Relaxed structures from a DFT study of these cases:
- the etch step (*Ge)SiCl3 + Cl2(g) → *GeCl + SiCl4(g) (Cl2 breaking the last Si-Ge back bond; once the site has reacted with 2 Cl2; Ge in place of two of the site's Si neighbours) on Si(100)-(2×1), with one Cl on each dimer atom
- the etch step Cl2(g) → Cl (near the surface, with no covalent bond to it) + Cl (on a further Si), with none of the surface's bonds parted (the first reaction of Cl2 near the Si-Ge back bond of (*Ge)SiCl3; once the site has reacted with 2 Cl2; Ge in place of two of the site's Si neighbours) on Si(100)-(2×1), with one Cl on each dimer atom

They can include metastable forms and reference structures, such as a clean host or a free molecule. Learned potentials proposed many of the starting structures, and made any amorphous part.

A slab (Cl10Ge2H16Si53), relaxed in r2SCAN+rVV10 with the first 32 atoms held:
81
Lattice="10.8715 0 0 0 10.8715 0 0 0 25" pbc="T T F"
H 0.805 0.805 6.004
H 6.24 0.804 6
H 1.913 1.913 6.004
H 7.35 1.914 6
H 3.523 3.523 6.004
H 8.958 3.522 6
H 4.63 4.63 6.004
H 10.068 4.632 6
H 0.804 6.24 6
H 6.241 6.241 6.004
H 1.914 7.35 6
H 7.348 7.348 6.004
H 3.522 8.958 6
H 8.959 8.959 6.004
H 4.632 10.068 6
H 10.066 10.066 6.004
Si 0 0 6.927
Si 5.436 0 6.927
Si 2.718 2.718 6.927
Si 8.154 2.718 6.927
Si 0 5.436 6.927
Si 5.436 5.436 6.927
Si 2.718 8.154 6.927
Si 8.154 8.154 6.927
Si 4.077 1.359 8.286
Si 9.513 1.359 8.286
Si 1.359 4.077 8.286
Si 6.795 4.077 8.286
Si 4.077 6.795 8.286
Si 9.513 6.795 8.286
Si 1.359 9.513 8.286
Si 6.795 9.513 8.286
Si 8.14 0.013 9.65
Si 10.859 2.727 9.628
Si 2.712 5.45 9.635
Si 0.033 8.133 9.641
Si 2.741 10.861 9.631
Si 5.469 2.695 9.652
Si 8.106 5.444 9.651
Si 5.42 8.166 9.654
Si 1.362 1.347 10.932
Si 4.099 4.092 10.934
Si 9.527 9.505 10.933
Si 9.456 4.054 10.978
Si 6.712 6.78 11.033
Si 4.116 9.557 11.048
Si 6.8 1.345 11.09
Si 1.404 6.806 11.055
Si 2.784 2.69 12.217
Si 10.799 5.433 12.288
Si 8.16 8.152 12.258
Si 0.026 10.854 12.276
Si 5.312 5.414 12.428
Si 2.744 8.244 12.421
Si 8.18 2.701 12.455
Si 5.463 10.865 12.525
Ge 1.211 3.882 13.52
Si 9.499 6.814 13.647
Si 9.579 1.261 13.742
Si 6.777 4.12 13.714
Si 4.011 1.431 13.76
Si 6.982 9.497 13.787
Si 1.355 9.578 13.757
Ge 4.234 7.132 13.949
Cl 2.16 5.348 14.834
Si 7.792 5.859 14.926
Si 10.468 8.536 14.891
Si 2.222 0.516 14.994
Si 0.47 2.155 14.964
Si 8.842 10.293 14.984
Si 5.392 2.818 15.077
Si 6.278 7.698 15.078
Cl 3.137 7.899 15.836
Cl 6.485 1.46 16.158
Cl 4.538 4.016 16.503
Cl 8.304 5.225 16.812
Cl 10.831 7.9 16.808
Cl 0.089 2.852 16.851
Cl 2.715 0.2 16.962
Cl 8.825 10.62 17.024
Cl 6.153 8.165 17.068

A slab (Cl10Ge2H16Si53), relaxed in r2SCAN+rVV10 with the first 32 atoms held:
81
Lattice="10.8715 0 0 0 10.8715 0 0 0 25" pbc="T T F"
H 0.805 0.805 6.004
H 6.24 0.804 6
H 1.913 1.913 6.004
H 7.35 1.914 6
H 3.523 3.523 6.004
H 8.958 3.522 6
H 4.63 4.63 6.004
H 10.068 4.632 6
H 0.804 6.24 6
H 6.241 6.241 6.004
H 7.348 7.348 6.004
H 1.914 7.35 6
H 3.522 8.958 6
H 8.959 8.959 6.004
H 4.632 10.068 6
H 10.066 10.066 6.004
Si 0 0 6.927
Si 5.436 0 6.927
Si 2.718 2.718 6.927
Si 8.154 2.718 6.927
Si 0 5.436 6.927
Si 5.436 5.436 6.927
Si 2.718 8.154 6.927
Si 8.154 8.154 6.927
Si 4.077 1.359 8.286
Si 9.513 1.359 8.286
Si 1.359 4.077 8.286
Si 6.795 4.077 8.286
Si 4.077 6.795 8.286
Si 9.513 6.795 8.286
Si 1.359 9.513 8.286
Si 6.795 9.513 8.286
Si 2.703 5.444 9.637
Si 8.177 5.406 9.611
Si 0.019 8.127 9.637
Si 5.425 8.168 9.632
Si 2.722 0.027 9.666
Si 8.133 0.023 9.651
Si 5.451 2.693 9.654
Si 10.862 2.728 9.654
Si 4.075 4.081 10.946
Si 6.847 6.806 10.895
Si 9.528 9.516 10.922
Si 1.39 1.441 11.03
Si 9.444 4.02 11.035
Si 1.334 6.747 11.05
Si 4.088 9.528 11.03
Si 6.789 1.358 11.093
Si 5.516 5.409 12.179
Si 0.004 0.008 12.253
Si 8.177 8.155 12.259
Si 2.76 2.842 12.427
Si 10.758 5.399 12.38
Si 2.685 8.177 12.36
Si 8.125 2.699 12.539
Si 5.435 10.857 12.471
Ge 4.341 6.943 13.527
Si 9.449 6.809 13.717
Si 1.319 9.543 13.665
Si 6.922 9.489 13.733
Si 9.519 1.18 13.772
Si 4.026 1.387 13.762
Si 6.686 4.165 13.783
Ge 1.048 3.928 13.871
Si 2.251 0.391 14.949
Si 10.476 8.55 14.891
Si 0.422 1.941 15.042
Cl 3.558 5.51 14.963
Si 7.657 5.95 14.976
Si 6.05 7.736 14.95
Si 8.755 10.199 14.984
Si 5.346 2.749 15.145
Cl 0.672 5.22 15.67
Cl 6.864 1.67 16.021
Cl 4.248 3.238 16.816
Cl 5.35 8.13 16.834
Cl 0.216 8.174 16.816
Cl 2.813 10.717 16.846
Cl 8.092 5.447 16.92
Cl 10.807 2.247 17.008
Cl 8.463 10.221 17.031

A slab (Cl10Ge2H16Si53), relaxed in r2SCAN+rVV10 with the first 32 atoms held:
81
Lattice="10.8715 0 0 0 10.8715 0 0 0 25" pbc="T T F"
H 0.805 0.805 6.004
H 6.24 0.804 6
H 1.913 1.913 6.004
H 7.35 1.914 6
H 3.523 3.523 6.004
H 8.958 3.522 6
H 4.63 4.63 6.004
H 10.068 4.632 6
H 0.804 6.24 6
H 6.241 6.241 6.004
H 7.348 7.348 6.004
H 1.914 7.35 6
H 3.522 8.958 6
H 8.959 8.959 6.004
H 4.632 10.068 6
H 10.066 10.066 6.004
Si 0 0 6.927
Si 5.436 0 6.927
Si 2.718 2.718 6.927
Si 8.154 2.718 6.927
Si 0 5.436 6.927
Si 5.436 5.436 6.927
Si 2.718 8.154 6.927
Si 8.154 8.154 6.927
Si 4.077 1.359 8.286
Si 9.513 1.359 8.286
Si 1.359 4.077 8.286
Si 6.795 4.077 8.286
Si 4.077 6.795 8.286
Si 9.513 6.795 8.286
Si 1.359 9.513 8.286
Si 6.795 9.513 8.286
Si 2.718 0.034 9.648
Si 8.144 0.01 9.643
Si 10.862 2.732 9.639
Si 2.716 5.439 9.633
Si 8.117 5.437 9.648
Si 0.038 8.117 9.635
Si 5.422 8.164 9.641
Si 5.464 2.69 9.654
Si 4.083 4.073 10.946
Si 9.532 9.493 10.912
Si 1.372 1.42 11.008
Si 9.466 4.055 10.994
Si 6.73 6.782 11.012
Si 4.1 9.561 10.999
Si 6.808 1.345 11.079
Si 1.39 6.767 11.05
Si 10.806 5.407 12.342
Si 8.179 8.138 12.251
Si 2.749 8.219 12.35
Si 0.017 10.846 12.252
Si 2.779 2.788 12.37
Si 5.361 5.376 12.378
Si 8.188 2.691 12.459
Si 5.461 10.84 12.467
Si 9.546 1.197 13.73
Si 4.045 1.372 13.735
Si 6.788 4.104 13.729
Si 9.498 6.809 13.678
Si 1.345 9.53 13.685
Si 6.958 9.478 13.733
Ge 1.094 3.885 13.771
Ge 4.268 7.068 13.792
Si 2.27 0.399 14.944
Si 7.765 5.875 14.939
Si 10.459 8.564 14.893
Si 0.445 1.948 14.998
Si 5.333 2.827 15.041
Si 6.219 7.702 15.005
Si 8.764 10.264 14.962
Cl 0.955 5.157 15.558
Cl 3.014 7.28 15.594
Cl 4.082 4.115 16.035
Cl 6.366 1.769 16.444
Cl 8.256 5.297 16.846
Cl 0.025 8.11 16.847
Cl 2.835 10.794 16.86
Cl 10.854 2.336 16.953
Cl 5.869 8.169 16.966
Cl 8.539 10.512 16.991

A slab (Cl14Ge2H16Si54), relaxed in r2SCAN+rVV10 with the first 32 atoms held:
86
Lattice="10.8715 0 0 0 10.8715 0 0 0 30" pbc="T T F"
H 0.805 0.805 6.004
H 6.24 0.804 6
H 1.913 1.913 6.004
H 7.35 1.914 6
H 3.523 3.523 6.004
H 8.958 3.522 6
H 4.63 4.63 6.004
H 10.068 4.632 6
H 0.804 6.24 6
H 6.241 6.241 6.004
H 1.914 7.35 6
H 7.348 7.348 6.004
H 3.522 8.958 6
H 8.959 8.959 6.004
H 4.632 10.068 6
H 10.066 10.066 6.004
Si 0 0 6.927
Si 5.436 0 6.927
Si 2.718 2.718 6.927
Si 8.154 2.718 6.927
Si 0 5.436 6.927
Si 5.436 5.436 6.927
Si 2.718 8.154 6.927
Si 8.154 8.154 6.927
Si 4.077 1.359 8.286
Si 9.513 1.359 8.286
Si 1.359 4.077 8.286
Si 6.795 4.077 8.286
Si 4.077 6.795 8.286
Si 9.513 6.795 8.286
Si 1.359 9.513 8.286
Si 6.795 9.513 8.286
Si 8.146 0.022 9.638
Si 5.46 2.71 9.649
Si 10.858 2.725 9.633
Si 8.105 5.447 9.628
Si 2.71 5.46 9.647
Si 0.054 8.127 9.64
Si 5.408 8.154 9.641
Si 2.744 10.848 9.668
Si 9.564 9.529 10.898
Si 1.396 1.402 10.967
Si 9.417 4.044 10.957
Si 4.127 4.136 10.952
Si 6.744 6.801 10.995
Si 6.784 1.346 11.062
Si 1.404 6.803 11.09
Si 4.056 9.432 11.083
Si 10.739 5.445 12.241
Si 8.177 8.195 12.196
Si 2.82 2.777 12.282
Si 0.059 10.862 12.259
Si 5.395 5.456 12.419
Si 5.448 10.788 12.399
Si 8.136 2.713 12.456
Si 2.765 8.1 12.61
Si 4.035 1.296 13.645
Ge 1.143 3.957 13.556
Si 9.455 6.848 13.606
Si 9.568 1.273 13.672
Si 6.951 9.503 13.691
Si 6.763 4.142 13.778
Si 1.323 9.554 13.783
Ge 4.222 6.777 14.123
Si 2.208 0.527 14.95
Si 0.443 2.148 14.92
Si 10.362 8.597 14.882
Si 8.759 10.366 14.921
Si 5.293 2.727 14.965
Si 7.784 5.925 14.953
Si 6.233 7.769 15.037
Cl 1.262 5.651 15.052
Cl 3.578 3.534 15.847
Cl 6.298 1.84 16.494
Si 3.507 6.232 16.479
Cl 3.084 8.231 16.738
Cl 0.068 2.783 16.824
Cl 8.547 5.313 16.758
Cl 10.649 8.081 16.847
Cl 8.786 0.004 16.919
Cl 2.691 0.39 16.945
Cl 6.296 8.705 16.881
Cl 5.333 5.73 17.341
Cl 2.278 5.449 17.977
Cl 3.433 7.287 20.214
Cl 4.212 8.583 21.525

A slab (Cl14Ge2H16Si54), relaxed in r2SCAN+rVV10 with the first 32 atoms held:
86
Lattice="10.8715 0 0 0 10.8715 0 0 0 30" pbc="T T F"
H 0.805 0.805 6.004
H 6.24 0.804 6
H 1.913 1.913 6.004
H 7.35 1.914 6
H 3.523 3.523 6.004
H 8.958 3.522 6
H 4.63 4.63 6.004
H 10.068 4.632 6
H 0.804 6.24 6
H 6.241 6.241 6.004
H 1.914 7.35 6
H 7.348 7.348 6.004
H 3.522 8.958 6
H 8.959 8.959 6.004
H 4.632 10.068 6
H 10.066 10.066 6.004
Si 0 0 6.927
Si 5.436 0 6.927
Si 2.718 2.718 6.927
Si 8.154 2.718 6.927
Si 0 5.436 6.927
Si 5.436 5.436 6.927
Si 2.718 8.154 6.927
Si 8.154 8.154 6.927
Si 4.077 1.359 8.286
Si 9.513 1.359 8.286
Si 1.359 4.077 8.286
Si 6.795 4.077 8.286
Si 4.077 6.795 8.286
Si 9.513 6.795 8.286
Si 1.359 9.513 8.286
Si 6.795 9.513 8.286
Si 8.145 0.022 9.637
Si 10.858 2.725 9.632
Si 8.102 5.448 9.629
Si 2.711 5.459 9.647
Si 0.055 8.126 9.639
Si 5.409 8.152 9.642
Si 5.459 2.711 9.65
Si 2.744 10.846 9.668
Si 9.564 9.529 10.895
Si 1.397 1.403 10.965
Si 9.416 4.043 10.953
Si 4.129 4.138 10.955
Si 6.74 6.799 11.002
Si 6.783 1.345 11.061
Si 1.407 6.803 11.09
Si 4.056 9.43 11.084
Si 10.739 5.444 12.234
Si 8.179 8.195 12.195
Si 2.819 2.777 12.281
Si 0.058 10.864 12.255
Si 5.39 5.455 12.433
Si 5.448 10.787 12.399
Si 8.136 2.711 12.452
Si 2.767 8.1 12.616
Si 4.034 1.296 13.643
Ge 1.142 3.961 13.551
Si 9.46 6.848 13.602
Si 9.567 1.273 13.669
Si 6.955 9.505 13.689
Si 6.765 4.134 13.78
Si 1.322 9.557 13.778
Ge 4.22 6.783 14.148
Si 2.204 0.532 14.943
Si 0.44 2.154 14.914
Si 7.793 5.917 14.945
Si 10.366 8.597 14.879
Si 8.762 10.366 14.921
Si 5.292 2.721 14.968
Cl 1.263 5.655 15.036
Si 6.248 7.763 15.032
Cl 3.587 3.543 15.844
Cl 6.284 1.818 16.498
Si 3.531 6.257 16.526
Cl 0.069 2.79 16.818
Cl 8.56 5.317 16.753
Cl 10.676 8.086 16.842
Cl 3.138 8.258 16.804
Cl 8.798 0.012 16.918
Cl 2.677 0.403 16.941
Cl 6.354 8.682 16.88
Cl 5.353 5.722 17.375
Cl 2.28 5.462 17.976
Cl 4.722 10.179 19.714
Cl 4.677 8.24 20.158

A slab (Cl14Ge2H16Si54), relaxed in r2SCAN+rVV10 with the first 32 atoms held:
86
Lattice="10.8715 0 0 0 10.8715 0 0 0 30" pbc="T T F"
H 0.805 0.805 6.004
H 6.24 0.804 6
H 1.913 1.913 6.004
H 7.35 1.914 6
H 3.523 3.523 6.004
H 8.958 3.522 6
H 4.63 4.63 6.004
H 10.068 4.632 6
H 0.804 6.24 6
H 6.241 6.241 6.004
H 1.914 7.35 6
H 7.348 7.348 6.004
H 3.522 8.958 6
H 8.959 8.959 6.004
H 4.632 10.068 6
H 10.066 10.066 6.004
Si 0 0 6.927
Si 5.436 0 6.927
Si 2.718 2.718 6.927
Si 8.154 2.718 6.927
Si 0 5.436 6.927
Si 5.436 5.436 6.927
Si 2.718 8.154 6.927
Si 8.154 8.154 6.927
Si 4.077 1.359 8.286
Si 9.513 1.359 8.286
Si 1.359 4.077 8.286
Si 6.795 4.077 8.286
Si 4.077 6.795 8.286
Si 9.513 6.795 8.286
Si 1.359 9.513 8.286
Si 6.795 9.513 8.286
Si 8.145 0.021 9.637
Si 10.858 2.725 9.631
Si 8.1 5.449 9.628
Si 2.712 5.459 9.648
Si 0.056 8.126 9.639
Si 5.408 8.153 9.642
Si 5.459 2.712 9.65
Si 2.745 10.846 9.668
Si 9.415 4.043 10.949
Si 9.565 9.529 10.895
Si 1.398 1.404 10.964
Si 4.129 4.139 10.957
Si 6.739 6.801 11.003
Si 6.782 1.344 11.06
Si 1.409 6.803 11.091
Si 4.056 9.429 11.085
Si 10.738 5.443 12.229
Si 8.18 8.195 12.195
Si 2.82 2.775 12.281
Si 0.059 10.865 12.254
Si 8.136 2.711 12.448
Si 5.388 5.459 12.437
Si 5.447 10.786 12.4
Si 2.769 8.1 12.619
Ge 1.142 3.961 13.546
Si 4.035 1.296 13.647
Si 9.463 6.847 13.599
Si 9.566 1.273 13.667
Si 6.956 9.505 13.69
Si 6.767 4.133 13.774
Si 1.322 9.558 13.777
Ge 4.22 6.787 14.159
Si 2.199 0.535 14.944
Si 0.436 2.159 14.911
Si 7.798 5.911 14.94
Si 10.366 8.598 14.878
Si 8.763 10.367 14.921
Si 5.298 2.723 14.965
Cl 1.267 5.659 15.02
Si 6.258 7.758 15.03
Cl 3.595 3.545 15.843
Cl 6.301 1.826 16.487
Si 3.546 6.267 16.545
Cl 0.06 2.8 16.812
Cl 8.562 5.32 16.752
Cl 10.688 8.09 16.84
Cl 3.172 8.269 16.846
Cl 8.803 0.014 16.917
Cl 6.398 8.654 16.885
Cl 2.64 0.415 16.955
Cl 5.354 5.716 17.399
Cl 2.268 5.462 17.962
Cl 5.054 10.776 19.361
Cl 6.847 10.293 20.079
